Relaxed structures: Ti4CuGa5

Films of Ti4CuGa5 with (110) faces were cut to different thicknesses. Each has the bulk's composition, and bare surfaces. Indices refer to the conventional cell of the ordered crystal (P4/m). On the tetragonal axes of the simpler crystal in which Ti and Cu aren't told apart, (110) is of the type {310}. The in-plane lattice was held at the bulk's, and all atoms relaxed.

The (110) surface of Ti4CuGa5 (P4/m), 4.4 Å film, relaxed in r2SCAN:
10
Lattice="3.9021 0 0 0 8.7891 0 0 0 16.6629" pbc="T T F"
Ti 0 0.907 6.689
Ga 1.951 5.154 6.943
Ga 1.951 2.596 7.243
Ti 0 7.002 7.498
Ga 1.951 0 8.331
Cu 0 4.395 8.331
Ti 0 1.787 9.165
Ga 1.951 6.193 9.42
Ga 1.951 3.635 9.72
Ti 0 7.882 9.974

The (110) surface of Ti4CuGa5 (P4/m), 4.4 Å film, relaxed in PBEsol:
10
Lattice="3.8583 0 0 0 8.7543 0 0 0 16.6629" pbc="T T F"
Ti 0 0.868 6.704
Ga 1.929 5.149 6.92
Ga 1.929 2.584 7.239
Ti 0 6.979 7.517
Ga 1.929 0 8.331
Cu 0 4.377 8.331
Ti 0 1.776 9.146
Ga 1.929 6.17 9.424
Ga 1.929 3.606 9.743
Ti 0 7.887 9.959

The (110) surface of Ti4CuGa5 (P4/m), 8.8 Å film, relaxed in r2SCAN:
20
Lattice="3.9021 0 0 0 8.7891 0 0 0 21.0401" pbc="T T F"
Ti 0 1.009 6.74
Ga 1.951 5.264 6.823
Ga 1.951 2.626 7.363
Ti 0 6.984 7.624
Cu 0 4.121 7.855
Ga 1.951 8.768 8.279
Ti 0 1.8 9.232
Ga 1.951 6.249 9.269
Ga 1.951 3.545 9.943
Ti 0 7.985 10.293
Ti 0 5.198 10.747
Ga 1.951 0.849 11.097
Ti 0 2.594 11.808
Ga 1.951 6.935 11.771
Ga 1.951 4.415 12.761
Cu 0 0.273 13.185
Ti 0 6.2 13.416
Ga 1.951 1.769 13.678
Ga 1.951 7.919 14.217
Ti 0 3.385 14.3

The (110) surface of Ti4CuGa5 (P4/m), 8.8 Å film, relaxed in PBEsol:
20
Lattice="3.8583 0 0 0 8.7543 0 0 0 21.0401" pbc="T T F"
Ti 0 0.977 6.777
Ga 1.929 5.237 6.818
Ga 1.929 2.619 7.373
Ti 0 6.963 7.635
Cu 0 4.143 7.993
Ga 1.929 8.729 8.312
Ti 0 1.784 9.248
Ga 1.929 6.209 9.266
Ga 1.929 3.534 9.936
Ti 0 7.947 10.281
Ti 0 5.185 10.759
Ga 1.929 0.843 11.104
Ti 0 2.593 11.793
Ga 1.929 6.922 11.774
Ga 1.929 4.403 12.728
Cu 0 0.235 13.047
Ti 0 6.168 13.405
Ga 1.929 1.758 13.668
Ga 1.929 7.895 14.223
Ti 0 3.4 14.263

The (110) surface of Ti4CuGa5 (P4/m), 17.5 Å film, relaxed in r2SCAN:
40
Lattice="3.9021 0 0 0 8.7891 0 0 0 29.7945" pbc="T T F"
Ti 0 1.047 6.695
Ga 1.951 5.295 6.761
Ga 1.951 2.64 7.307
Cu 0 4.069 7.521
Ti 0 6.949 7.563
Ga 1.951 8.78 8.208
Ti 0 1.854 9.17
Ga 1.951 6.218 9.252
Ga 1.951 3.536 10.016
Ti 0 7.99 10.161
Ti 0 5.218 10.791
Ga 1.951 0.882 10.99
Ga 1.951 7.051 11.829
Ti 0 2.574 11.855
Cu 0 0.016 12.701
Ga 1.951 4.402 12.672
Ti 0 6.23 13.519
Ga 1.951 1.754 13.581
Ga 1.951 7.909 14.446
Ti 0 3.569 14.536
Ti 0 0.825 15.258
Ga 1.951 5.274 15.348
Ga 1.951 2.641 16.213
Ti 0 6.953 16.276
Cu 0 4.379 17.094
Ga 1.951 8.782 17.122
Ti 0 1.82 17.939
Ga 1.951 6.132 17.965
Ga 1.951 3.512 18.804
Ti 0 7.966 19.004
Ti 0 5.194 19.634
Ga 1.951 0.858 19.779
Ga 1.951 6.966 20.543
Ti 0 2.54 20.625
Ga 1.951 4.403 21.587
Ti 0 6.235 22.231
Cu 0 0.326 22.273
Ga 1.951 1.754 22.487
Ga 1.951 7.889 23.034
Ti 0 3.348 23.099

The (110) surface of Ti4CuGa5 (P4/m), 17.5 Å film, relaxed in PBEsol:
40
Lattice="3.8583 0 0 0 8.7543 0 0 0 29.7945" pbc="T T F"
Ti 0 1.032 6.766
Ga 1.929 5.272 6.77
Ga 1.929 2.662 7.369
Ti 0 6.949 7.596
Cu 0 4.163 7.911
Ga 1.929 8.742 8.269
Ti 0 1.816 9.222
Ga 1.929 6.179 9.26
Ga 1.929 3.528 10
Ti 0 7.945 10.195
Ti 0 5.193 10.804
Ga 1.929 0.87 11.021
Ga 1.929 7.02 11.845
Ti 0 2.564 11.867
Cu 0 0.018 12.719
Ga 1.929 4.384 12.679
Ti 0 6.203 13.518
Ga 1.929 1.743 13.59
Ga 1.929 7.877 14.447
Ti 0 3.556 14.529
Ti 0 0.821 15.266
Ga 1.929 5.255 15.347
Ga 1.929 2.634 16.205
Ti 0 6.928 16.276
Cu 0 4.36 17.076
Ga 1.929 8.748 17.116
Ti 0 1.813 17.928
Ga 1.929 6.112 17.949
Ga 1.929 3.507 18.774
Ti 0 7.939 18.991
Ti 0 5.186 19.599
Ga 1.929 0.849 19.795
Ga 1.929 6.952 20.534
Ti 0 2.561 20.573
Ga 1.929 4.39 21.525
Cu 0 0.214 21.883
Ti 0 6.182 22.199
Ga 1.929 1.715 22.426
Ti 0 3.346 23.029
Ga 1.929 7.86 23.024
